Relaxed structures from a DFT study of Sb on Pt's site at the coherent twin boundary on (111) in Pt (Fm-3m)

They can include metastable forms and reference structures, such as a clean host or a free molecule. Learned potentials proposed many of the starting structures, and made any amorphous part.

A guest at one site (Pt191Sb), relaxed in r2SCAN:
192
Lattice="8.3613 -4.8274 0 0 9.6548 0 0 0 36.4897" pbc="T T T"
Pt 5.564 -3.212 2.249
Pt 4.179 -0.801 2.246
Pt 6.965 -0.808 2.246
Pt 2.798 1.615 2.249
Pt 5.578 1.608 2.246
Pt 1.396 4.02 2.246
Pt 4.182 4.027 2.246
Pt 0 6.424 2.249
Pt 2.783 6.436 2.246
Pt 1.398 -0.807 2.252
Pt 0 1.615 2.252
Pt 6.963 4.02 2.252
Pt 6.966 -4.022 4.521
Pt 2.798 -1.615 4.532
Pt 5.576 -1.608 4.524
Pt 1.395 0.805 4.521
Pt 4.18 0.803 4.524
Pt 6.966 0.806 4.524
Pt 0 3.23 4.532
Pt 2.785 3.219 4.524
Pt 5.564 3.212 4.532
Pt 1.395 5.633 4.524
Pt 4.181 5.63 4.524
Pt 0 8.044 4.521
Pt 4.189 -2.418 6.8
Pt 6.971 -2.413 6.793
Pt 0 0 6.789
Pt 2.786 -0.004 6.793
Pt 5.574 0 6.794
Pt 1.39 2.415 6.793
Pt 4.172 2.409 6.8
Pt 6.965 2.416 6.793
Pt 0 4.837 6.8
Pt 2.787 4.827 6.794
Pt 5.575 4.824 6.793
Pt 1.396 7.243 6.793
Pt 5.574 -3.218 9.093
Pt 1.394 -0.805 9.092
Pt 4.181 -0.805 9.094
Pt 6.968 -0.804 9.094
Pt 0 1.609 9.092
Pt 2.787 1.609 9.093
Pt 5.574 1.609 9.094
Pt 1.394 4.023 9.094
Pt 4.18 4.023 9.094
Pt 6.968 4.023 9.092
Pt 0 6.437 9.093
Pt 2.787 6.436 9.094
Pt 4.179 -2.413 11.393
Pt 6.967 -2.414 11.392
Pt 0 0 11.392
Pt 2.787 0.001 11.392
Pt 5.574 0 11.393
Pt 1.394 2.413 11.392
Pt 4.182 2.415 11.393
Pt 6.969 2.414 11.392
Pt 0 4.826 11.393
Pt 2.787 4.827 11.393
Pt 5.575 4.828 11.392
Pt 1.393 7.241 11.392
Pt 6.968 -4.023 13.661
Pt 2.787 -1.609 13.661
Pt 5.574 -1.609 13.661
Pt 1.393 0.805 13.661
Pt 4.181 0.805 13.661
Pt 6.968 0.805 13.661
Pt 0 3.218 13.661
Pt 2.787 3.218 13.661
Pt 5.575 3.219 13.661
Pt 1.393 5.632 13.661
Pt 4.181 5.632 13.661
Pt 0 8.046 13.661
Pt 5.574 -3.218 15.933
Pt 1.394 -0.805 15.933
Pt 4.181 -0.804 15.934
Pt 6.968 -0.805 15.934
Pt 0 1.609 15.933
Pt 2.787 1.609 15.933
Pt 5.574 1.609 15.934
Pt 1.394 4.023 15.934
Pt 4.181 4.023 15.934
Pt 6.968 4.023 15.933
Pt 0 6.436 15.933
Pt 2.787 6.436 15.934
Pt 4.181 -2.414 18.208
Pt 6.968 -2.414 18.208
Pt 0 0 18.208
Pt 2.787 0 18.208
Pt 5.574 0 18.208
Pt 1.393 2.414 18.208
Pt 4.181 2.414 18.208
Pt 6.968 2.414 18.208
Pt 0 4.827 18.208
Pt 2.787 4.827 18.208
Pt 5.574 4.827 18.208
Pt 1.393 7.241 18.208
Pt 6.968 -4.023 20.482
Pt 2.787 -1.609 20.482
Pt 5.574 -1.609 20.482
Pt 1.394 0.805 20.482
Pt 4.181 0.804 20.482
Pt 6.968 0.805 20.482
Pt 0 3.218 20.482
Pt 2.787 3.218 20.482
Pt 5.574 3.218 20.482
Pt 1.394 5.632 20.482
Pt 4.181 5.632 20.482
Pt 0 8.046 20.482
Pt 5.575 -3.219 22.754
Pt 1.393 -0.805 22.755
Pt 4.181 -0.805 22.754
Pt 6.968 -0.805 22.754
Pt 0 1.609 22.755
Pt 2.787 1.609 22.754
Pt 5.574 1.609 22.754
Pt 1.393 4.023 22.754
Pt 4.181 4.023 22.754
Pt 6.968 4.023 22.755
Pt 0 6.437 22.754
Pt 2.787 6.437 22.754
Pt 4.182 -2.415 25.022
Pt 6.969 -2.414 25.024
Pt 0 0 25.024
Pt 2.787 -0.001 25.024
Pt 5.574 0 25.022
Pt 1.393 2.414 25.024
Pt 4.179 2.413 25.022
Pt 6.967 2.414 25.024
Pt 0 4.829 25.022
Pt 2.787 4.827 25.022
Pt 5.575 4.827 25.024
Pt 1.394 7.242 25.024
Pt 6.968 -4.023 27.323
Pt 2.787 -1.609 27.322
Pt 5.574 -1.609 27.321
Pt 1.394 0.805 27.323
Pt 4.181 0.805 27.321
Pt 6.968 0.804 27.321
Pt 0 3.218 27.322
Pt 2.787 3.218 27.321
Pt 5.574 3.218 27.322
Pt 1.394 5.632 27.321
Pt 4.18 5.632 27.321
Pt 0 8.046 27.323
Pt 4.172 -2.409 29.615
Pt 6.965 -2.416 29.622
Pt 0 0 29.626
Pt 2.786 0.004 29.622
Pt 5.574 0 29.621
Pt 1.396 2.411 29.622
Pt 4.189 2.418 29.615
Pt 6.971 2.413 29.622
Pt 0 4.818 29.615
Pt 2.787 4.827 29.621
Pt 5.575 4.831 29.622
Pt 1.39 7.24 29.622
Pt 5.564 -3.212 31.883
Pt 1.395 -0.805 31.895
Pt 4.18 -0.803 31.891
Pt 6.966 -0.806 31.891
Pt 0 1.611 31.895
Pt 2.798 1.615 31.883
Pt 5.576 1.608 31.891
Pt 1.395 4.022 31.891
Pt 4.181 4.025 31.891
Pt 6.966 4.022 31.895
Pt 0 6.424 31.883
Pt 2.785 6.436 31.891
Pt 6.963 -4.02 34.164
Pt 2.798 -1.615 34.166
Pt 5.578 -1.608 34.169
Pt 1.398 0.807 34.164
Pt 4.179 0.801 34.169
Pt 6.965 0.808 34.169
Pt 0 3.231 34.166
Pt 2.783 3.219 34.169
Pt 5.564 3.212 34.166
Pt 1.396 5.635 34.169
Pt 4.182 5.628 34.169
Pt 0 8.04 34.164
Pt 4.181 -2.414 36.453
Pt 6.964 -2.407 36.453
Sb 0 0 36.453
Pt 2.795 0 36.453
Pt 5.574 0 36.453
Pt 1.397 2.42 36.453
Pt 4.181 2.414 36.453
Pt 6.964 2.407 36.453
Pt 0 4.827 36.453
Pt 2.787 4.827 36.453
Pt 5.567 4.827 36.453
Pt 1.397 7.234 36.453
